Relaxed structures: Cr4AgZnTe8

In Cr4AgZnTe8, a fraction x of the Te atoms was replaced by Se. Every composition used one cell of 14 atoms with 8 of these sites, and the atoms and the lattice relaxed.

Cr4AgZnTe5Se3 (Cm), spin-polarized, relaxed in PBEsol:
{"group": "Cm", "cell": {"a": 13.394, "b": 7.751, "c": 7.687, "beta": 124.66}, "sites": [["Ag", "2a", 0.479, 0.5, 0.9532], ["Cr", "2a", 0.1171, 0.5, 0.8687], ["Cr", "2a", 0.1253, 0.5, 0.3745], ["Cr", "4b", 0.3744, 0.2455, 0.3819], ["Se", "2a", 0.35, 0.5, 0.5579], ["Se", "2a", 0.3898, 0, 0.6195], ["Se", "2a", 0.3956, 0, 0.1808], ["Te", "2a", 0.3581, 0.5, 0.1319], ["Te", "4b", 0.121, 0.2594, 0.6227], ["Te", "4b", 0.1329, 0.2634, 0.1326], ["Zn", "2a", 0.2785, 0, 0.7892]]}

Cr4AgZnTe4Se4 (Imm2), spin-polarized, relaxed in PBEsol:
{"group": "Imm2", "cell": {"a": 7.588, "b": 7.67, "c": 10.961}, "sites": [["Ag", "2a", 0, 0, 0.9654], ["Cr", "4c", 0.2468, 0.5, 0.1258], ["Cr", "4d", 0, 0.2522, 0.3741], ["Se", "4c", 0.2127, 0.5, 0.3508], ["Se", "4c", 0.2208, 0, 0.3963], ["Te", "4d", 0, 0.2437, 0.6222], ["Te", "4d", 0, 0.2563, 0.1314], ["Zn", "2b", 0, 0.5, 0.7833]]}

Cr4AgZnTe2Se6 (R3m), spin-polarized, relaxed in PBEsol:
{"group": "R3m", "cell": {"a": 7.529, "c": 18.459}, "sites": [["Ag", "3a", 0, 0, 0.0183], ["Cr", "3a", 0, 0, 0.6261], ["Cr", "9b", 0.168, 0.3361, 0.458], ["Se", "9b", 0.0435, 0.5217, 0.3815], ["Se", "9b", 0.1836, 0.3672, 0.2021], ["Te", "3a", 0, 0, 0.3747], ["Te", "3a", 0, 0, 0.8739], ["Zn", "3a", 0, 0, 0.2326]]}

Cr4AgZnSe8 (F-43m), spin-polarized, relaxed in PBEsol:
{"group": "F-43m", "cell": {"a": 10.46}, "sites": [["Ag", "4a", 0, 0, 0], ["Cr", "16e", 0.126, 0.126, 0.626], ["Se", "16e", 0.1148, 0.1148, 0.3852], ["Se", "16e", 0.1383, 0.1383, 0.8617], ["Zn", "4c", 0.25, 0.25, 0.25]]}
